Relaxed surfaces of CuAlSe2 (I-42d)

Miller indices refer to the conventional cell with roughly a = 5.6 Å, c = 10.9 Å. A slab's termination, or an adsorbate's site, needn't be the most stable one. Unless it was free, the lattice is the bulk crystal's, which may come from another functional.

A (110) slab with CO added as an adsorbate (6 Al, 1 C, 6 Cu, 1 O and 12 Se atoms), relaxed in r2SCAN with the first 12 atoms held:
26
Lattice="6.7948 0 0 -2.1884 6.4327 0 0 0 24.0503" pbc="T T F"
Se -1.005 5.64 5.427
Se 3.438 2.482 5.861
Cu 3.051 0.17 6.434
Al 5.412 3.646 6.502
Cu -1.94 6.121 7.555
Se 0.076 2.262 7.761
Al 2.296 3.169 7.821
Se 2.434 5.582 7.881
Cu 5.713 3.167 9.677
Se 3.42 2.39 9.824
Se -0.981 5.606 9.757
Al 1.288 6.416 9.819
Se 0.032 2.39 11.727
Al -2.121 6.418 11.728
Se 2.412 5.604 11.784
Cu 2.33 3.164 11.88
Al 5.705 3.159 13.73
Se -1.007 5.575 13.68
Se 3.483 2.253 13.795
Cu 1.373 6.105 13.952
Al 2.037 3.686 15.019
Se 0.084 2.517 15.683
Cu -2.011 6.425 15.76
Se 2.473 5.707 16.003
C -1.084 5.964 17.273
O -0.654 5.669 18.28

A (110) slab with CO added as an adsorbate (6 Al, 1 C, 6 Cu, 1 O and 12 Se atoms), relaxed in r2SCAN with the first 12 atoms held:
26
Lattice="6.7948 0 0 -2.1884 6.4327 0 0 0 24.0503" pbc="T T F"
Se -1.005 5.64 5.427
Se 3.438 2.482 5.861
Cu 3.051 0.17 6.434
Al 5.412 3.646 6.502
Cu -1.94 6.121 7.555
Se 0.076 2.262 7.761
Al 2.296 3.169 7.821
Se 2.434 5.582 7.881
Cu 5.713 3.167 9.677
Se 3.42 2.39 9.824
Se -0.981 5.606 9.757
Al 1.288 6.416 9.819
Se 0.01 2.38 11.735
Al -2.122 6.403 11.739
Cu 2.285 3.195 11.799
Se 2.397 5.618 11.808
Se 3.442 2.333 13.743
Al 5.697 3.181 13.729
Se -0.961 5.592 13.687
Cu 1.46 6.294 13.966
Cu 6.356 0.065 15.1
Al 2.104 3.401 15.4
Se -0.039 2.394 15.712
Se 2.268 5.607 16.102
C 3.053 2.611 17.11
O 3.585 2.362 18.07

A (110) slab (6 Al, 6 Cu and 12 Se atoms), relaxed in HSE06+D4 with the first 12 atoms held:
24
Lattice="6.7948 0 0 -2.1884 6.4327 0 0 0 24.0503" pbc="T T F"
Se -1.005 5.64 5.427
Se 3.438 2.482 5.861
Cu 3.051 0.17 6.434
Al 5.412 3.646 6.502
Cu -1.94 6.121 7.555
Se 0.076 2.262 7.761
Al 2.296 3.169 7.821
Se 2.434 5.582 7.881
Cu 5.713 3.167 9.677
Se 3.42 2.39 9.824
Se -0.981 5.606 9.757
Al 1.288 6.416 9.819
Se 0.017 2.375 11.7
Al -2.125 6.42 11.695
Cu 2.304 3.177 11.828
Se 2.416 5.621 11.772
Se -0.976 5.566 13.599
Al 5.687 3.174 13.672
Se 3.473 2.284 13.752
Cu 1.4 6.209 13.936
Al 2.022 3.626 15.032
Cu 6.464 0.154 15.08
Se 0.033 2.497 15.626
Se 2.358 5.637 16.05

A (110) slab with CO added as an adsorbate (6 Al, 1 C, 6 Cu, 1 O and 12 Se atoms), relaxed in HSE06+D4 with the first 12 atoms held:
26
Lattice="6.7948 0 0 -2.1884 6.4327 0 0 0 24.0503" pbc="T T F"
Se -1.005 5.64 5.427
Se 3.438 2.482 5.861
Cu 3.051 0.17 6.434
Al 5.412 3.646 6.502
Cu -1.94 6.121 7.555
Se 0.076 2.262 7.761
Al 2.296 3.169 7.821
Se 2.434 5.582 7.881
Cu 5.713 3.167 9.677
Se 3.42 2.39 9.824
Se -0.981 5.606 9.757
Al 1.288 6.416 9.819
Se 0.031 2.377 11.7
Al -2.134 6.423 11.693
Cu 2.322 3.177 11.842
Se 2.414 5.619 11.765
Se -1.01 5.569 13.613
Al 5.701 3.174 13.666
Se 3.488 2.282 13.768
Cu 1.349 6.179 13.9
Al 2.042 3.682 14.997
Se 0.077 2.532 15.612
Cu -2.049 6.422 15.654
Se 2.439 5.7 15.96
C -1.072 5.971 17.192
O -0.624 5.698 18.187

A (110) slab with CO added as an adsorbate (6 Al, 1 C, 6 Cu, 1 O and 12 Se atoms), relaxed in HSE06+D4 with the first 12 atoms held:
26
Lattice="6.7948 0 0 -2.1884 6.4327 0 0 0 24.0503" pbc="T T F"
Se -1.005 5.64 5.427
Se 3.438 2.482 5.861
Cu 3.051 0.17 6.434
Al 5.412 3.646 6.502
Cu -1.94 6.121 7.555
Se 0.076 2.262 7.761
Al 2.296 3.169 7.821
Se 2.434 5.582 7.881
Cu 5.713 3.167 9.677
Se 3.42 2.39 9.824
Se -0.981 5.606 9.757
Al 1.288 6.416 9.819
Se 0.005 2.364 11.71
Al -2.136 6.404 11.701
Cu 2.271 3.205 11.777
Se 2.399 5.629 11.784
Se -0.975 5.577 13.62
Se 3.449 2.336 13.706
Al 5.687 3.185 13.67
Cu 1.404 6.297 13.92
Cu 6.386 0.069 15.076
Al 2.095 3.425 15.312
Se -0.035 2.424 15.644
Se 2.265 5.6 16.048
C 3.037 2.55 17.026
O 3.558 2.232 17.962
